Relaxed structures: Pm-3m BaZrO3(100) on I4/mmm Sr2TiO4(001)

4 cells of BaZrO3(100) on 5 of Sr2TiO4(001), with [001] along [2-10]; the film is strained by +3.5% and +3.5% in the plane and −1.4% along its normal. The learned potential PET-MAD placed the film on the substrate, for up to three pairs of terminations. DFT then relaxed up to 6 Å on each side of the interface, with the rest of the substrate held and the rest of the film rigid, and the same atoms of each slab alone.

The interface (20 Ba, 120 O, 30 Sr, 15 Ti and 20 Zr atoms), relaxed in r2SCAN+rVV10:
205
Lattice="3.8813 7.7626 0 -7.7626 3.8813 0 0 0 50.4" pbc="T T F"
O -3.888 3.88 6.542
O -0.007 3.88 6.542
O -3.888 7.762 6.542
O -0.007 7.762 6.542
O 3.874 7.762 6.542
Sr -1.936 1.946 6.708
Sr -5.817 5.828 6.708
Sr -1.936 5.828 6.708
Sr 1.946 5.828 6.708
Sr -1.936 9.709 6.708
Ti 0.002 0.004 8.482
O -3.884 1.941 8.493
O -0.003 1.942 8.493
O -5.825 3.882 8.495
Ti -3.879 3.885 8.482
O -1.944 3.882 8.495
Ti 0.002 3.885 8.482
O 1.937 3.883 8.495
O -3.884 5.823 8.493
O -0.003 5.823 8.493
Ti -3.879 7.767 8.482
O -1.944 7.764 8.495
Ti 0.002 7.767 8.482
O 1.937 7.764 8.495
O -3.884 9.704 8.493
Sr -1.939 1.944 10.34
Sr -5.82 5.825 10.34
Sr -1.939 5.825 10.34
Sr 1.942 5.825 10.34
Sr -1.939 9.706 10.34
O -3.886 3.882 10.495
O -0.005 3.882 10.495
O -3.886 7.764 10.495
O -0.005 7.763 10.495
O 3.876 7.763 10.495
O -1.941 1.941 12.808
O -5.822 5.822 12.808
O -1.941 5.822 12.808
O 1.941 5.822 12.808
O -1.941 9.703 12.808
Sr 0 0 12.966
Sr -3.881 3.881 12.966
Sr 0 3.881 12.966
Sr -3.881 7.763 12.966
Sr 0 7.763 12.966
O -3.881 1.941 14.797
Ti -1.941 1.941 14.797
O 0 1.941 14.797
O -5.822 3.881 14.797
O -1.941 3.881 14.797
O 1.941 3.881 14.797
Ti -5.822 5.822 14.797
O -3.881 5.822 14.797
Ti -1.941 5.822 14.797
O 0 5.822 14.797
Ti 1.941 5.822 14.797
O -1.941 7.763 14.797
O 1.941 7.763 14.797
O -3.881 9.703 14.797
Ti -1.941 9.703 14.797
Sr 0 0 16.628
Sr -3.881 3.881 16.628
Sr 0 3.881 16.628
Sr -3.881 7.763 16.628
Sr 0 7.763 16.628
O -1.941 1.941 16.787
O -5.822 5.822 16.787
O -1.941 5.822 16.787
O 1.941 5.822 16.787
O -1.941 9.703 16.787
O 0.004 7.764 18.976
O 0.018 3.836 19.134
O -7.715 3.897 19.134
O -3.894 3.927 19.134
O -3.924 7.747 19.134
Sr -1.943 1.97 19.255
Sr -5.822 5.822 19.286
Sr -1.936 5.791 19.256
Sr 1.972 5.826 19.255
Sr -1.971 9.699 19.255
O -3.902 1.951 20.935
O 0.025 5.812 20.934
O -1.948 7.74 20.934
O 1.953 7.785 20.936
Ti 0 7.761 20.966
Ti -0.008 0.077 21.103
O 0.02 1.992 21.133
O -5.87 3.898 21.134
Ti -3.958 3.872 21.101
Ti 0.078 3.89 21.102
O -3.894 5.771 21.135
O -5.768 7.747 21.134
Ti -3.871 7.685 21.102
O -1.937 3.881 21.24
O -3.878 9.704 21.24
O 0.003 7.762 22.815
Sr -2.204 1.99 22.868
Sr -1.676 5.768 22.871
Sr 1.996 6.085 22.87
Sr -1.991 9.441 22.869
O -0.338 0.314 23.144
O -4.191 3.539 23.147
O 0.317 4.224 23.146
O -3.537 7.451 23.145
Sr -5.823 5.82 23.36
Zr -0.726 0.655 25.316
O -2.794 1.982 25.284
Zr -4.529 3.156 25.314
Zr 0.654 4.611 25.316
O -1.074 5.781 25.284
O 1.988 6.686 25.284
Zr -3.151 7.114 25.315
O -1.978 8.846 25.283
O 0.033 2.672 25.4
O -6.544 3.915 25.393
O -3.902 5.095 25.399
O -5.087 7.738 25.403
Ba 0.001 7.769 27.015
O -0.893 0.75 27.331
O -4.626 2.978 27.331
O 0.758 4.79 27.331
O -2.965 7.012 27.331
Ba -1.94 3.893 27.398
Ba -5.821 5.823 27.418
Ba -3.885 9.704 27.397
Zr -0.993 0.975 29.397
O -2.867 1.936 29.411
Zr -4.853 2.889 29.397
O -0.017 2.88 29.393
O -6.751 3.859 29.395
O -3.852 4.888 29.392
Zr 0.973 4.879 29.397
O -1.002 5.826 29.413
Zr -2.886 6.793 29.397
O 1.943 6.756 29.413
O -4.878 7.787 29.392
O -1.931 8.773 29.412
O -0.965 0.973 31.452
O -4.846 2.914 31.452
Ba -1.935 3.884 31.452
O 0.976 4.854 31.452
Ba -5.816 5.825 31.452
O -2.905 6.795 31.452
Ba 0.006 7.765 31.452
Ba -3.876 9.706 31.452
Zr -0.965 0.973 33.52
O -2.905 1.943 33.52
Zr -4.846 2.914 33.52
O 0.006 2.914 33.52
O -6.787 3.884 33.52
O -3.876 4.854 33.52
Zr 0.976 4.854 33.52
O -0.965 5.825 33.52
Zr -2.905 6.795 33.52
O 1.946 6.795 33.52
O -4.846 7.765 33.52
O -1.935 8.736 33.52
O -0.965 0.973 35.589
O -4.846 2.914 35.589
Ba -1.935 3.884 35.589
O 0.976 4.854 35.589
Ba -5.816 5.825 35.589
O -2.905 6.795 35.589
Ba 0.006 7.765 35.589
Ba -3.876 9.706 35.589
Zr -0.965 0.973 37.657
O -2.905 1.943 37.657
Zr -4.846 2.914 37.657
O 0.006 2.914 37.657
O -6.787 3.884 37.657
O -3.876 4.854 37.657
Zr 0.976 4.854 37.657
O -0.965 5.825 37.657
Zr -2.905 6.795 37.657
O 1.946 6.795 37.657
O -4.846 7.765 37.657
O -1.935 8.736 37.657
O -0.969 0.968 39.709
O -4.85 2.909 39.709
Ba -1.931 3.89 39.673
O 0.972 4.85 39.709
Ba -5.812 5.83 39.673
O -2.909 6.79 39.709
Ba 0.009 7.771 39.673
Ba -3.872 9.712 39.673
Zr -0.96 0.982 41.845
O -2.907 1.943 41.81
Zr -4.841 2.922 41.845
O 0.004 2.914 41.81
O -6.788 3.884 41.81
O -3.877 4.854 41.81
Zr 0.981 4.863 41.845
O -0.967 5.824 41.81
Zr -2.9 6.804 41.845
O 1.945 6.795 41.81
O -4.848 7.765 41.81
O -1.936 8.736 41.81
Ba -1.923 3.905 43.63
Ba -5.804 5.845 43.63
Ba 0.018 7.786 43.63
Ba -3.864 9.727 43.63
O -0.979 0.954 43.844
O -4.86 2.895 43.844
O 0.962 4.836 43.844
O -2.92 6.776 43.844

The strained slab of Pm-3m BaZrO3(100) alone (20 Ba, 60 O and 20 Zr atoms), relaxed in r2SCAN+rVV10:
100
Lattice="3.8813 7.7626 0 -7.7626 3.8813 0 0 0 32" pbc="T T F"
Zr -0.982 1.028 6.778
O -2.874 1.916 6.766
O 0.001 2.876 6.765
Zr -4.863 2.968 6.778
O -6.754 3.858 6.766
O -3.882 4.818 6.766
Zr 0.959 4.909 6.778
O -0.932 5.799 6.766
Zr -2.922 6.85 6.778
O 1.94 6.758 6.766
O -4.814 7.738 6.766
O -1.94 8.698 6.765
Ba -1.944 3.915 8.613
Ba -5.825 5.856 8.613
Ba -0.003 7.796 8.613
Ba -3.884 9.737 8.613
O -0.955 0.953 8.716
O -4.836 2.893 8.716
O 0.986 4.834 8.716
O -2.895 6.775 8.716
Zr -0.969 0.989 10.812
O -2.899 1.94 10.806
Zr -4.851 2.93 10.812
O 0.007 2.91 10.807
O -6.78 3.88 10.806
O -3.874 4.85 10.807
Zr 0.971 4.87 10.812
O -0.958 5.821 10.806
Zr -2.91 6.811 10.812
O 1.947 6.791 10.807
O -4.839 7.762 10.806
O -1.934 8.732 10.807
O -0.962 0.975 12.85
O -4.843 2.915 12.85
Ba -1.932 3.885 12.85
O 0.979 4.856 12.85
Ba -5.813 5.826 12.85
O -2.902 6.797 12.85
Ba 0.009 7.767 12.85
Ba -3.873 9.707 12.85
Zr -0.962 0.975 14.918
O -2.902 1.945 14.918
Zr -4.843 2.915 14.918
O 0.009 2.915 14.918
O -6.784 3.885 14.918
O -3.873 4.856 14.918
Zr 0.979 4.856 14.918
O -0.962 5.826 14.918
Zr -2.902 6.797 14.918
O 1.949 6.796 14.918
O -4.843 7.767 14.918
O -1.932 8.737 14.918
O -0.962 0.975 16.987
O -4.843 2.915 16.987
Ba -1.932 3.885 16.987
O 0.979 4.856 16.987
Ba -5.813 5.826 16.987
O -2.902 6.797 16.987
Ba 0.009 7.767 16.987
Ba -3.873 9.707 16.987
Zr -0.962 0.975 19.055
O -2.902 1.945 19.055
Zr -4.843 2.915 19.055
O 0.009 2.915 19.055
O -6.784 3.885 19.055
O -3.873 4.856 19.055
Zr 0.979 4.856 19.055
O -0.962 5.826 19.055
Zr -2.902 6.797 19.055
O 1.949 6.796 19.055
O -4.843 7.767 19.055
O -1.932 8.737 19.055
O -0.966 0.97 21.107
O -4.847 2.91 21.107
Ba -1.928 3.891 21.071
O 0.975 4.851 21.107
Ba -5.809 5.832 21.071
O -2.906 6.792 21.107
Ba 0.013 7.773 21.071
Ba -3.869 9.713 21.071
Zr -0.957 0.983 23.243
O -2.904 1.945 23.208
Zr -4.838 2.924 23.243
O 0.007 2.915 23.208
O -6.786 3.885 23.208
O -3.874 4.856 23.208
Zr 0.984 4.865 23.243
O -0.964 5.826 23.208
Zr -2.897 6.805 23.243
O 1.948 6.796 23.208
O -4.845 7.767 23.208
O -1.933 8.737 23.208
Ba -1.92 3.906 25.028
Ba -5.801 5.847 25.028
Ba 0.021 7.787 25.028
Ba -3.861 9.728 25.028
O -0.976 0.956 25.242
O -4.857 2.896 25.242
O 0.965 4.837 25.242
O -2.917 6.778 25.242

The interface (20 Ba, 120 O, 30 Sr, 15 Ti and 20 Zr atoms), relaxed in r2SCAN+rVV10:
205
Lattice="3.8813 7.7626 0 -7.7626 3.8813 0 0 0 51.2" pbc="T T F"
O -3.888 3.88 6.882
O -0.007 3.88 6.882
O -3.888 7.762 6.882
O -0.007 7.762 6.882
O 3.874 7.762 6.882
Sr -1.936 1.946 7.049
Sr -5.817 5.828 7.049
Sr -1.936 5.828 7.049
Sr 1.946 5.828 7.049
Sr -1.936 9.709 7.049
Ti 0.002 0.004 8.822
O -3.884 1.941 8.834
O -0.003 1.942 8.834
O -5.825 3.882 8.836
Ti -3.879 3.885 8.822
O -1.944 3.882 8.836
Ti 0.002 3.885 8.822
O 1.937 3.883 8.836
O -3.884 5.823 8.834
O -0.003 5.823 8.834
Ti -3.879 7.767 8.822
O -1.944 7.764 8.836
Ti 0.002 7.767 8.822
O 1.937 7.764 8.836
O -3.884 9.704 8.834
Sr -1.939 1.944 10.681
Sr -5.82 5.825 10.681
Sr -1.939 5.825 10.681
Sr 1.942 5.825 10.681
Sr -1.939 9.706 10.681
O -3.886 3.882 10.835
O -0.005 3.882 10.835
O -3.886 7.764 10.835
O -0.005 7.763 10.835
O 3.876 7.763 10.835
O -1.941 1.941 13.148
O -5.822 5.822 13.148
O -1.941 5.822 13.148
O 1.941 5.822 13.148
O -1.941 9.703 13.148
Sr 0 0 13.307
Sr -3.881 3.881 13.307
Sr 0 3.881 13.307
Sr -3.881 7.763 13.307
Sr 0 7.763 13.307
O -3.881 1.941 15.138
Ti -1.941 1.941 15.138
O 0 1.941 15.138
O -5.822 3.881 15.138
O -1.941 3.881 15.138
O 1.941 3.881 15.138
Ti -5.822 5.822 15.138
O -3.881 5.822 15.138
Ti -1.941 5.822 15.138
O 0 5.822 15.138
Ti 1.941 5.822 15.138
O -1.941 7.763 15.138
O 1.941 7.763 15.138
O -3.881 9.703 15.138
Ti -1.941 9.703 15.138
Sr 0 0 16.969
Sr -3.881 3.881 16.969
Sr 0 3.881 16.969
Sr -3.881 7.763 16.969
Sr 0 7.763 16.969
O -1.941 1.941 17.127
O -5.822 5.822 17.127
O -1.941 5.822 17.127
O 1.941 5.822 17.127
O -1.941 9.703 17.127
O -3.9 3.861 19.427
O 0.036 3.861 19.436
O -3.918 7.777 19.43
O 0.019 7.773 19.399
O -3.884 11.625 19.489
Sr -1.935 1.947 19.603
Sr -5.809 5.801 19.598
Sr -1.932 5.818 19.563
Sr 1.944 5.845 19.606
Sr -1.966 9.705 19.595
O -1.969 7.765 21.317
O -3.878 1.949 21.355
Ti -3.893 3.837 21.429
O -1.908 3.864 21.419
Ti 0.078 3.889 21.417
O -3.875 5.773 21.367
O 0.029 5.837 21.376
O -5.8 7.719 21.414
Ti -3.913 7.738 21.425
Ti -0.026 7.835 21.407
Ti -0.015 0.023 21.474
O 0.024 1.944 21.478
O -5.835 3.843 21.498
O 1.927 7.803 21.471
O -3.94 9.687 21.542
Sr -1.877 5.787 22.983
Sr -1.802 2.175 23.335
Sr -5.651 5.678 23.334
Sr 1.749 6.126 23.33
O -0.204 7.809 23.315
Sr -2.205 9.536 23.331
O -3.808 3.812 23.41
O 0.116 4.013 23.4
O -3.766 7.506 23.394
O -0.067 0.053 23.475
O -5.346 5.375 25.847
O -1.417 2.883 25.85
O 1.09 6.783 25.869
O -2.961 9.29 25.863
Ba -4.212 2.5 26.049
Ba 1.228 4.089 25.966
Ba -2.639 6.477 26.024
Ba -0.344 0.274 26.086
O -3.286 4.297 27.802
O -0.382 5.128 27.819
Zr 0.603 7.116 27.808
O -4.245 7.223 27.846
O -1.296 8.01 27.784
Zr -1.413 3.26 27.859
Zr -5.285 5.255 27.9
Zr -3.284 9.159 27.886
O -2.415 1.3 27.957
O 0.575 2.301 27.982
O -6.112 3.318 27.984
O 2.667 6.209 28.078
O 0.605 7.047 29.945
Ba -0.416 0.37 30.002
Ba -4.245 2.26 30.007
O -1.39 3.231 29.951
Ba 1.562 4.258 29.984
O -5.136 5.293 29.961
Ba -2.289 6.198 29.988
O -3.092 9.028 29.958
O -2.286 1.314 32.011
O 0.625 2.284 32.011
O -6.167 3.255 32.011
Zr -1.316 3.255 32.011
O -3.256 4.225 32.011
Zr -5.197 5.195 32.011
O -0.345 5.195 32.011
O 2.566 6.166 32.011
O -4.227 7.136 32.011
Zr 0.625 7.136 32.011
O -1.316 8.106 32.011
Zr -3.256 9.077 32.011
Ba -0.345 0.344 34.079
Ba -4.227 2.284 34.079
O -1.316 3.255 34.079
Ba 1.595 4.225 34.079
O -5.197 5.195 34.079
Ba -2.286 6.166 34.079
O 0.625 7.136 34.079
O -3.256 9.077 34.079
O -2.286 1.314 36.148
O 0.625 2.284 36.148
O -6.167 3.255 36.148
Zr -1.316 3.255 36.148
O -3.256 4.225 36.148
Zr -5.197 5.195 36.148
O -0.345 5.195 36.148
O 2.566 6.166 36.148
O -4.227 7.136 36.148
Zr 0.625 7.136 36.148
O -1.316 8.106 36.148
Zr -3.256 9.077 36.148
Ba -0.345 0.344 38.216
Ba -4.227 2.284 38.216
O -1.316 3.255 38.216
Ba 1.595 4.225 38.216
O -5.197 5.195 38.216
Ba -2.286 6.166 38.216
O 0.625 7.136 38.216
O -3.256 9.077 38.216
O -2.281 1.312 40.261
O 0.634 2.273 40.262
O -6.162 3.253 40.261
Zr -1.337 3.261 40.254
O -3.248 4.214 40.262
Zr -5.219 5.202 40.254
O -0.341 5.194 40.261
O 2.574 6.154 40.262
O -4.222 7.134 40.261
Zr 0.603 7.142 40.254
O -1.307 8.095 40.262
Zr -3.278 9.083 40.254
O -1.282 3.25 42.352
O -5.164 5.191 42.352
O 0.658 7.132 42.352
O -3.223 9.072 42.352
Ba -0.384 0.355 42.457
Ba -4.265 2.296 42.457
Ba 1.557 4.236 42.457
Ba -2.324 6.177 42.457
O -2.256 1.336 44.308
O 0.683 2.268 44.304
O -6.138 3.276 44.308
Zr -1.393 3.255 44.293
O -3.199 4.208 44.304
Zr -5.274 5.196 44.293
O -0.316 5.217 44.308
O 2.623 6.149 44.304
Zr 0.548 7.137 44.293
O -4.197 7.158 44.308
O -1.258 8.09 44.304
Zr -3.333 9.077 44.293

The strained slab of Pm-3m BaZrO3(100) alone (20 Ba, 60 O and 20 Zr atoms), relaxed in r2SCAN+rVV10:
100
Lattice="3.8813 7.7626 0 -7.7626 3.8813 0 0 0 32" pbc="T T F"
O -1.17 3.556 6.781
O -5.351 4.89 6.782
O 0.472 6.832 6.782
O -3.111 9.376 6.781
Ba -0.188 0.267 6.958
Ba -4.387 2.367 6.959
Ba 1.435 4.308 6.959
Ba -2.128 6.089 6.958
O -2.29 1.314 8.643
O -4.231 7.136 8.643
O 0.622 2.283 8.788
Zr -1.324 3.243 8.763
O -3.259 4.226 8.79
Zr -5.19 5.213 8.763
O 2.563 6.167 8.79
Zr 0.632 7.154 8.763
O -1.319 8.105 8.787
Zr -3.265 9.065 8.763
O -6.17 3.252 8.967
O -0.348 5.193 8.967
Ba -0.335 0.344 10.923
Ba -4.235 2.293 10.923
O -1.35 3.191 10.876
Ba 1.587 4.234 10.922
O -5.172 5.253 10.875
Ba -2.276 6.166 10.923
O 0.65 7.194 10.875
O -3.29 9.012 10.876
O -2.287 1.315 12.931
O 0.624 2.285 12.931
O -6.169 3.255 12.931
Zr -1.317 3.255 12.931
O -3.258 4.226 12.931
Zr -5.198 5.196 12.931
O -0.347 5.196 12.931
O 2.564 6.166 12.931
O -4.228 7.137 12.931
Zr 0.624 7.136 12.931
O -1.317 8.107 12.931
Zr -3.258 9.077 12.931
Ba -0.347 0.344 15
Ba -4.228 2.285 15
O -1.317 3.255 15
Ba 1.594 4.226 15
O -5.198 5.196 15
Ba -2.287 6.166 15
O 0.624 7.136 15
O -3.258 9.077 15
O -2.287 1.315 17.068
O 0.624 2.285 17.068
O -6.169 3.255 17.068
Zr -1.317 3.255 17.068
O -3.258 4.226 17.068
Zr -5.198 5.196 17.068
O -0.347 5.196 17.068
O 2.564 6.166 17.068
O -4.228 7.137 17.068
Zr 0.624 7.136 17.068
O -1.317 8.107 17.068
Zr -3.258 9.077 17.068
Ba -0.347 0.344 19.137
Ba -4.228 2.285 19.137
O -1.317 3.255 19.137
Ba 1.594 4.226 19.137
O -5.198 5.196 19.137
Ba -2.287 6.166 19.137
O 0.624 7.136 19.137
O -3.258 9.077 19.137
O -2.283 1.313 21.181
O 0.632 2.274 21.183
O -6.164 3.253 21.181
Zr -1.339 3.261 21.174
O -3.249 4.214 21.183
Zr -5.22 5.202 21.174
O -0.342 5.194 21.181
O 2.573 6.155 21.183
O -4.223 7.135 21.181
Zr 0.602 7.143 21.174
O -1.308 8.095 21.183
Zr -3.28 9.083 21.174
O -1.284 3.251 23.272
O -5.165 5.191 23.272
O 0.657 7.132 23.272
O -3.224 9.073 23.272
Ba -0.385 0.355 23.378
Ba -4.266 2.296 23.378
Ba 1.556 4.237 23.378
Ba -2.326 6.177 23.378
O -2.258 1.336 25.228
O 0.681 2.268 25.225
O -6.139 3.277 25.228
Zr -1.394 3.256 25.213
O -3.2 4.209 25.225
Zr -5.275 5.197 25.213
O -0.317 5.218 25.228
O 2.622 6.15 25.225
Zr 0.547 7.137 25.213
O -4.199 7.158 25.228
O -1.259 8.09 25.225
Zr -3.335 9.078 25.213
